Relaxed structures: Pnma MoO3(100) on Fm-3m CdO(100)

4 cells of MoO3(100) on 5 of CdO(100), with [001] along [01-3]; the film is strained by +0.9% and −4.7% in the plane and +1.5% along its normal. The learned potential PET-MAD placed the film on the substrate, for up to three pairs of terminations. DFT then relaxed up to 6 Å on each side of the interface, with the rest of the substrate held and the rest of the film rigid, and the same atoms of each slab alone.

The interface (50 Cd, 24 Mo and 122 O atoms), relaxed in r2SCAN+rVV10:
196
Lattice="3.3274 6.6548 0 -6.6548 3.3274 0 0 0 57.6" pbc="T T F"
Cd -1.663 1.662 6.885
O -3.328 3.326 6.878
O 0 3.326 6.878
Cd -4.99 4.989 6.885
Cd -1.663 4.989 6.885
Cd 1.665 4.989 6.885
O -3.328 6.654 6.878
O 0 6.654 6.878
O 3.327 6.654 6.878
Cd -1.663 8.317 6.885
O -1.668 1.662 9.221
Cd -3.33 3.325 9.209
Cd -0.003 3.325 9.209
O -4.995 4.989 9.221
O -1.668 4.989 9.221
O 1.66 4.989 9.221
Cd -3.33 6.653 9.209
Cd -0.003 6.653 9.209
Cd 3.325 6.653 9.209
O -1.668 8.317 9.221
O 0 0 11.549
Cd -1.664 1.664 11.549
O -3.327 3.327 11.549
O 0 3.327 11.549
Cd -4.991 4.991 11.549
Cd -1.664 4.991 11.549
Cd 1.664 4.991 11.549
O -3.327 6.655 11.549
O 0 6.655 11.549
Cd -1.664 8.319 11.549
Cd 0 0 13.902
O -1.664 1.664 13.902
Cd -3.327 3.327 13.902
Cd 0 3.327 13.902
O -4.991 4.991 13.902
O -1.664 4.991 13.902
O 1.664 4.991 13.902
Cd -3.327 6.655 13.902
Cd 0 6.655 13.902
O -1.664 8.319 13.902
O 0 0 16.255
Cd -1.664 1.664 16.255
O -3.327 3.327 16.255
O 0 3.327 16.255
Cd -4.991 4.991 16.255
Cd -1.664 4.991 16.255
Cd 1.664 4.991 16.255
O -3.327 6.655 16.255
O 0 6.655 16.255
Cd -1.664 8.319 16.255
Cd 0 0 18.608
O -1.664 1.664 18.608
Cd -3.327 3.327 18.608
Cd 0 3.327 18.608
O -4.991 4.991 18.608
O -1.664 4.991 18.608
O 1.664 4.991 18.608
Cd -3.327 6.655 18.608
Cd 0 6.655 18.608
O -1.664 8.319 18.608
O 0 0 20.96
Cd -1.664 1.664 20.96
O -3.327 3.327 20.96
O 0 3.327 20.96
Cd -4.991 4.991 20.96
Cd -1.664 4.991 20.96
Cd 1.664 4.991 20.96
O -3.327 6.655 20.96
O 0 6.655 20.96
Cd -1.664 8.319 20.96
Cd 0 0 23.313
O -1.664 1.664 23.313
Cd -3.327 3.327 23.313
Cd 0 3.327 23.313
O -4.991 4.991 23.313
O -1.664 4.991 23.313
O 1.664 4.991 23.313
Cd -3.327 6.655 23.313
Cd 0 6.655 23.313
O -1.664 8.319 23.313
O 0.001 0.001 25.61
O -3.323 3.342 25.629
O -0.011 3.332 25.631
Cd -4.992 5.001 25.65
Cd 1.667 4.983 25.65
O -0.001 6.643 25.63
O -3.314 6.653 25.631
Cd -1.671 1.664 25.651
Cd -1.662 4.993 25.662
Cd -1.653 8.321 25.65
O -1.694 1.622 27.912
O -5.038 5.018 27.911
O 1.717 4.964 27.912
O -1.628 8.368 27.911
Cd 0.002 0.002 27.963
Cd -3.328 3.342 28.021
Cd -0.007 3.33 28.022
O -1.66 4.996 27.961
Cd 0.005 6.647 28.02
Cd -3.314 6.656 28.025
O -0.603 2.664 30.363
O -3.888 4.105 30.374
O 0.618 5.947 30.369
O -2.687 7.349 30.369
Mo -0.633 2.602 32.048
Mo -4.062 4.02 32.049
Mo 0.788 6.014 32.046
Mo -2.644 7.428 32.052
O -1.62 0.908 32.241
O -1.649 9.131 32.227
O 0.059 4.231 32.416
O -3.331 5.81 32.439
O -5.742 4.992 32.521
O 2.485 5.069 32.522
O -2.407 3.338 32.59
O -0.854 6.727 32.587
O -0.777 2.512 34.485
O -4.124 4.15 34.483
O 0.844 5.875 34.48
O -2.491 7.536 34.485
O 0.039 0.076 34.686
O -3.276 1.733 34.694
O -1.621 5.064 34.697
O -4.932 6.72 34.687
Mo -2.365 3.464 35.017
Mo -5.693 5.126 35.019
Mo 2.551 5.167 35.019
Mo -0.777 6.831 35.017
O -2.427 3.431 36.682
O -5.755 5.094 36.682
O -0.764 6.758 36.682
O -4.091 8.422 36.682
O -1.607 0.939 37.294
O -4.934 2.603 37.294
O 0.057 4.267 37.294
O -3.27 5.93 37.294
Mo -1.57 0.998 38.963
Mo -4.897 2.661 38.963
Mo 0.094 4.325 38.963
Mo -3.233 5.989 38.963
O -0.739 2.546 39.276
O -4.067 4.209 39.276
O 0.924 5.873 39.276
O -2.403 7.537 39.276
O -3.287 1.662 39.472
O -6.614 3.326 39.472
O -1.623 4.99 39.472
O -4.95 6.653 39.472
O -1.616 0.825 41.405
O -4.943 2.489 41.405
O 0.048 4.152 41.405
O -3.28 5.816 41.405
O -2.491 3.266 41.6
O -5.819 4.929 41.6
O -0.828 6.593 41.6
O -4.155 8.257 41.6
Mo -1.68 4.82 41.915
Mo -5.007 6.483 41.915
Mo -0.016 8.147 41.915
Mo -3.344 9.811 41.915
O -1.645 4.881 43.584
O -4.972 6.545 43.584
O 0.019 8.209 43.584
O -3.309 9.872 43.584
O -0.821 2.386 44.206
O -4.149 4.05 44.206
O 0.842 5.714 44.206
O -2.485 7.378 44.206
Mo -0.845 2.329 45.874
Mo -4.173 3.993 45.874
Mo 0.818 5.657 45.874
Mo -2.509 7.32 45.874
O 0.035 4.087 46.204
O -3.292 5.751 46.204
O 1.699 7.415 46.204
O -1.628 9.078 46.204
O -2.437 3.305 46.374
O -5.764 4.969 46.374
O -0.773 6.633 46.374
O -4.1 8.296 46.374
O -0.788 2.439 48.339
O -4.115 4.103 48.339
O 0.876 5.766 48.339
O -2.452 7.43 48.339
O -3.232 1.651 48.534
O -6.56 3.314 48.534
O -1.568 4.978 48.534
O -4.896 6.642 48.534
Mo -2.414 3.434 48.861
Mo -5.742 5.098 48.861
Mo -0.751 6.761 48.861
Mo -4.078 8.425 48.861
O -2.449 3.39 50.522
O -5.777 5.054 50.522
O -0.786 6.717 50.522
O -4.113 8.381 50.522

The strained slab of Pnma MoO3(100) alone (24 Mo and 72 O atoms), relaxed in r2SCAN+rVV10:
96
Lattice="3.3274 6.6548 0 -6.6548 3.3274 0 0 0 33.6" pbc="T T F"
O -0.644 2.546 6.767
O -4.055 4.042 6.772
O 0.791 5.992 6.768
O -2.622 7.486 6.774
Mo -0.62 2.611 8.43
Mo -4.09 3.989 8.436
Mo 0.826 6.047 8.431
Mo -2.645 7.425 8.437
O -1.638 0.933 8.748
O 0.093 4.227 8.751
O -3.354 5.817 8.759
O -1.625 9.113 8.76
O -2.398 3.381 8.955
O -5.756 4.981 8.953
O 2.506 5.086 8.956
O -0.853 6.689 8.954
O -0.765 2.528 10.914
O -4.104 4.169 10.915
O 0.853 5.875 10.913
O -2.484 7.518 10.914
O -3.27 1.748 11.09
O -6.596 3.412 11.1
O -1.602 5.074 11.099
O -4.929 6.736 11.089
Mo -2.332 3.482 11.425
Mo -5.659 5.144 11.426
Mo 2.568 5.191 11.425
Mo -0.761 6.854 11.426
O -2.405 3.446 13.09
O -5.733 5.11 13.09
O -0.742 6.774 13.09
O -4.069 8.437 13.09
O -1.585 0.955 13.702
O -4.912 2.619 13.702
O 0.079 4.282 13.702
O -3.248 5.946 13.702
Mo -1.548 1.014 15.372
Mo -4.875 2.677 15.372
Mo 0.116 4.341 15.372
Mo -3.211 6.005 15.372
O -0.718 2.561 15.685
O -4.045 4.225 15.685
O 0.946 5.889 15.685
O -2.381 7.553 15.685
O -3.265 1.678 15.88
O -6.592 3.342 15.88
O -1.601 5.006 15.88
O -4.928 6.669 15.88
O -1.594 0.841 17.814
O -4.921 2.504 17.814
O 0.07 4.168 17.814
O -3.258 5.832 17.814
O -2.47 3.281 18.009
O -5.797 4.945 18.009
O -0.806 6.609 18.009
O -4.133 8.272 18.009
Mo -1.658 4.835 18.324
Mo -4.986 6.499 18.324
Mo 0.006 8.163 18.324
Mo -3.322 9.827 18.324
O -1.623 4.897 19.993
O -4.95 6.561 19.993
O 0.041 8.225 19.993
O -3.287 9.888 19.993
O -0.8 2.402 20.615
O -4.127 4.066 20.615
O 0.864 5.73 20.615
O -2.463 7.393 20.615
Mo -0.824 2.345 22.282
Mo -4.151 4.009 22.282
Mo 0.84 5.672 22.282
Mo -2.487 7.336 22.282
O 0.057 4.103 22.613
O -3.27 5.767 22.613
O 1.721 7.431 22.613
O -1.607 9.094 22.613
O -2.415 3.321 22.783
O -5.742 4.985 22.783
O -0.751 6.649 22.783
O -4.079 8.312 22.783
O -0.766 2.455 24.748
O -4.094 4.119 24.748
O 0.898 5.782 24.748
O -2.43 7.446 24.748
O -3.21 1.667 24.942
O -6.538 3.33 24.942
O -1.547 4.994 24.942
O -4.874 6.658 24.942
Mo -2.392 3.45 25.269
Mo -5.72 5.113 25.269
Mo -0.729 6.777 25.269
Mo -4.056 8.441 25.269
O -2.428 3.406 26.931
O -5.755 5.069 26.931
O -0.764 6.733 26.931
O -4.091 8.397 26.931
